Relaxed surfaces of Mg9Ca2Rh4 (I4/mmm)

Miller indices refer to the conventional cell with roughly a = 9.3 Å, c = 13.2 Å. A slab's termination, or an adsorbate's site, needn't be the most stable one. Unless it was free, the lattice is the bulk crystal's, which may come from another functional.

A (101) slab (8 Ca, 36 Mg and 16 Rh atoms), relaxed in r2SCAN with the first 23 atoms held:
60
Lattice="9.3154 0 0 -4.6577 8.1149 0 0 0 28.9619" pbc="T T F"
Rh 0 2.768 12.25
Rh 4.658 2.768 12.25
Rh -2.329 6.826 12.25
Rh 2.329 6.826 12.25
Mg 0 0.017 13.365
Mg -1.596 4.588 13.525
Mg 1.596 4.588 13.525
Mg 0 7.307 13.482
Ca 2.736 1.665 13.824
Ca 6.58 1.665 13.824
Mg 4.658 4.971 13.794
Mg -2.492 6.889 15.138
Mg 2.492 6.889 15.138
Mg 0 2.659 15.216
Mg 4.658 2.83 16.032
Rh 0 0.095 16.064
Rh 4.658 0.095 16.064
Rh -2.329 4.152 16.064
Rh 2.329 4.152 16.064
Mg 0 5.474 16.096
Mg 4.658 5.646 16.912
Mg 2.166 1.416 16.99
Mg 7.149 1.416 16.99
Mg -2.137 4.294 7.538
Mg 2.137 4.294 7.538
Mg 0 7.911 7.658
Mg 0 0.015 8.127
Mg 4.658 2.761 8.057
Rh 2.468 1.389 8.639
Rh 6.847 1.389 8.639
Rh 0 5.421 8.616
Rh 4.658 5.381 8.615
Mg 0 2.783 9.139
Mg -2.236 6.793 9.274
Mg 2.236 6.793 9.274
Mg 4.658 0.69 10.552
Ca 2.772 3.815 10.567
Ca 6.544 3.815 10.567
Mg 1.579 0.936 10.992
Mg 7.736 0.936 10.992
Mg 4.658 6.304 11.051
Mg 0 5.525 11.165
Mg 0 3.349 18.067
Mg 4.658 1.061 18.479
Ca -1.902 6.609 18.475
Ca 1.902 6.609 18.475
Mg 0 0.165 18.74
Mg 3.015 3.745 18.663
Mg 6.3 3.745 18.663
Rh 2.393 1.456 19.82
Rh 6.923 1.456 19.82
Rh 0 5.051 20.12
Rh 4.658 5.568 20.063
Mg 0 2.327 20.772
Mg 4.658 2.548 20.888
Mg 0 7.603 21.004
Mg -3.182 7.654 21.278
Mg 3.182 7.654 21.278
Ca -2.221 4.57 21.661
Ca 2.221 4.57 21.661

A (001) slab (8 Ca, 36 Mg and 16 Rh atoms), relaxed in r2SCAN with the first 25 atoms held:
60
Lattice="9.3154 0 0 0 9.3154 0 0 0 26.6973" pbc="T T F"
Mg 4.658 2.492 10.929
Mg 2.492 4.658 10.929
Mg 6.824 4.658 10.929
Mg 4.658 6.824 10.929
Rh 0 0 12.542
Rh 4.658 0 12.542
Ca 1.922 1.922 12.542
Ca 7.393 1.922 12.542
Rh 0 4.658 12.542
Rh 4.658 4.658 12.542
Ca 1.922 7.393 12.542
Ca 7.393 7.393 12.542
Mg 4.658 2.492 14.155
Mg 2.492 4.658 14.155
Mg 6.824 4.658 14.155
Mg 4.658 6.824 14.155
Mg 3.061 0 14.764
Mg 6.254 0 14.764
Mg 0 3.061 14.764
Mg 0 6.254 14.764
Mg 0 0 15.232
Rh 2.329 2.329 15.865
Rh 6.987 2.329 15.865
Rh 2.329 6.987 15.865
Rh 6.987 6.987 15.865
Mg 2.134 0 7.641
Mg 7.182 0 7.641
Mg 0 2.134 7.641
Mg 0 7.182 7.641
Mg 4.658 1.809 7.959
Mg 1.809 4.658 7.959
Mg 7.507 4.658 7.959
Mg 4.658 7.507 7.959
Mg 4.658 4.658 8.921
Rh 2.346 2.346 9.133
Rh 6.969 2.346 9.133
Rh 2.346 6.969 9.133
Rh 6.969 6.969 9.133
Mg 0 0 9.937
Mg 3.105 0 10.292
Mg 6.211 0 10.292
Mg 0 3.105 10.292
Mg 0 6.211 10.292
Mg 4.658 4.658 16.107
Mg 4.658 1.91 17.148
Mg 1.91 4.658 17.148
Mg 7.406 4.658 17.148
Mg 4.658 7.406 17.148
Mg 2.247 0 17.564
Mg 7.069 0 17.564
Mg 0 2.247 17.564
Mg 0 7.069 17.564
Rh 4.658 4.658 18.635
Rh 0 0 18.863
Rh 4.658 0 18.896
Rh 0 4.658 18.896
Ca 2.623 2.623 19.583
Ca 6.692 2.623 19.583
Ca 2.623 6.692 19.583
Ca 6.692 6.692 19.583

A (112) slab (12 Ca, 54 Mg and 24 Rh atoms), relaxed in r2SCAN with the first 30 atoms held:
90
Lattice="9.3566 0 0 0 13.1739 0 0 0 27.5256" pbc="T T F"
Rh 0.041 0 12.236
Rh 4.719 0 12.236
Mg 2.496 1.532 12.188
Ca 4.719 3.869 12.236
Mg 1.618 4.422 12.209
Rh 0.041 6.587 12.236
Rh 4.719 6.587 12.236
Mg 1.618 8.752 12.209
Ca 4.719 9.305 12.236
Mg 2.496 11.642 12.188
Mg 6.943 1.532 12.284
Mg 7.821 4.422 12.263
Mg 7.821 8.752 12.263
Mg 6.943 11.642 12.284
Mg 0.028 2.165 13.812
Mg 0.028 11.009 13.812
Mg 6.63 6.587 14.129
Ca 2.806 6.587 14.166
Mg 4.787 1.532 14.459
Mg 4.787 11.642 14.459
Rh 2.401 3.293 14.575
Rh 7.079 3.293 14.575
Rh 2.401 9.88 14.575
Rh 7.079 9.88 14.575
Mg 0.015 5.055 14.691
Mg 0.015 8.119 14.691
Ca 1.996 0 14.984
Mg 7.529 0 15.02
Mg 4.773 4.422 15.337
Mg 4.773 8.752 15.337
Mg 5.749 2.193 7.373
Ca 9.062 2.66 7.372
Ca 9.062 10.514 7.372
Mg 5.749 10.981 7.373
Mg 6.915 5.134 7.548
Mg 6.915 8.04 7.548
Mg 2.671 1.627 7.603
Mg 2.671 11.547 7.603
Mg 2.163 5.099 7.672
Mg 2.163 8.075 7.672
Rh 9.207 6.587 7.754
Rh 4.505 6.587 7.977
Rh 4.6 0 8.1
Rh 0.526 0 8.222
Mg 4.554 4.348 9.15
Mg 4.554 8.826 9.15
Ca 7.272 0 9.235
Rh 7.008 3.262 9.665
Rh 7.008 9.912 9.665
Rh 2.287 3.206 9.798
Mg 0.017 4.994 9.775
Mg 0.017 8.18 9.775
Rh 2.287 9.968 9.798
Mg 2.329 0 9.914
Mg 4.712 1.632 10.118
Mg 4.712 11.542 10.118
Mg 2.846 6.587 10.327
Ca 6.571 6.587 10.278
Mg 0.052 1.961 10.451
Mg 0.052 11.213 10.451
Mg 2.239 5.011 16.801
Mg 2.239 8.163 16.801
Mg 3.185 2.266 16.865
Ca 9.32 2.658 16.885
Mg 7.153 5.035 16.889
Mg 7.153 8.139 16.889
Ca 9.32 10.516 16.885
Mg 3.185 10.908 16.865
Rh 0.069 6.587 16.977
Mg 6.325 1.864 17.092
Rh 4.698 6.587 17.111
Mg 6.325 11.31 17.092
Rh 4.371 0 17.461
Rh 8.513 0 17.759
Mg 1.738 0 18.301
Mg 4.698 4.297 18.604
Mg 4.698 8.877 18.604
Rh 2.168 3.469 18.934
Rh 2.168 9.705 18.934
Rh 7.216 3.419 19.016
Rh 7.216 9.755 19.016
Mg 0.023 4.956 19.113
Mg 0.023 8.218 19.113
Mg 2.722 6.587 19.177
Mg 3.89 1.638 19.609
Mg 3.89 11.535 19.609
Ca 6.586 6.587 19.732
Ca 6.751 0 19.763
Mg 0.062 2.002 19.83
Mg 0.062 11.172 19.83

A (100) slab (12 Ca, 54 Mg and 24 Rh atoms), relaxed in r2SCAN with the first 30 atoms held:
90
Lattice="9.3154 0 0 0 13.2902 0 0 0 27.3968" pbc="T T F"
Rh 0 0 12.168
Rh 4.658 0 12.168
Mg 2.492 1.613 12.168
Mg 6.824 1.613 12.168
Mg 4.658 3.955 12.168
Mg 1.596 4.423 12.168
Mg 7.719 4.423 12.168
Rh 0 6.645 12.168
Rh 4.658 6.645 12.168
Mg 1.596 8.867 12.168
Mg 7.719 8.867 12.168
Mg 4.658 9.335 12.168
Mg 2.492 11.677 12.168
Mg 6.824 11.677 12.168
Mg 0 2.222 13.764
Mg 0 11.068 13.764
Ca 2.736 6.645 14.09
Ca 6.58 6.645 14.09
Mg 4.658 1.613 14.334
Mg 4.658 11.677 14.334
Rh 2.329 3.323 14.497
Rh 6.987 3.323 14.497
Rh 2.329 9.968 14.497
Rh 6.987 9.968 14.497
Mg 0 5.032 14.659
Mg 0 8.258 14.659
Ca 1.922 0 14.903
Ca 7.393 0 14.903
Mg 4.658 4.423 15.229
Mg 4.658 8.867 15.229
Mg 2.885 1.744 7.314
Mg 6.431 1.744 7.314
Mg 2.885 11.547 7.314
Mg 6.431 11.547 7.314
Rh 0 0 7.382
Mg 2.166 5.104 7.5
Mg 7.15 5.104 7.5
Mg 2.166 8.186 7.5
Mg 7.15 8.186 7.5
Rh 0 6.645 7.706
Rh 4.658 6.645 7.811
Mg 0 2.611 7.93
Mg 0 10.679 7.93
Rh 4.658 0 8.042
Mg 4.658 4.233 8.854
Mg 4.658 9.058 8.854
Ca 1.771 0 9.53
Ca 7.545 0 9.53
Rh 2.231 3.251 9.581
Rh 7.085 3.251 9.581
Rh 2.231 10.039 9.581
Rh 7.085 10.039 9.581
Mg 0 5.074 9.728
Mg 0 8.216 9.728
Mg 4.658 1.641 10.038
Mg 4.658 11.649 10.038
Ca 2.871 6.645 10.172
Ca 6.444 6.645 10.172
Mg 0 2.284 10.752
Mg 0 11.007 10.752
Mg 3.039 2.178 16.825
Mg 6.276 2.178 16.825
Mg 2.197 5.041 16.806
Mg 7.119 5.041 16.806
Rh 0 6.645 16.79
Mg 2.197 8.25 16.806
Mg 7.119 8.25 16.806
Mg 3.039 11.113 16.825
Mg 6.276 11.113 16.825
Rh 0 0 16.853
Rh 4.658 6.645 16.879
Mg 0 2.639 16.989
Mg 0 10.651 16.989
Rh 4.658 0 17.211
Mg 4.658 4.482 18.462
Mg 4.658 8.808 18.462
Mg 0 4.981 18.79
Mg 0 8.31 18.79
Ca 1.865 0 18.897
Ca 7.451 0 18.897
Rh 2.193 3.402 18.935
Rh 7.122 3.402 18.935
Rh 2.193 9.888 18.935
Rh 7.122 9.888 18.935
Mg 4.658 1.808 19.342
Mg 4.658 11.483 19.342
Ca 2.607 6.645 19.697
Ca 6.708 6.645 19.697
Mg 0 2.589 20.259
Mg 0 10.701 20.259
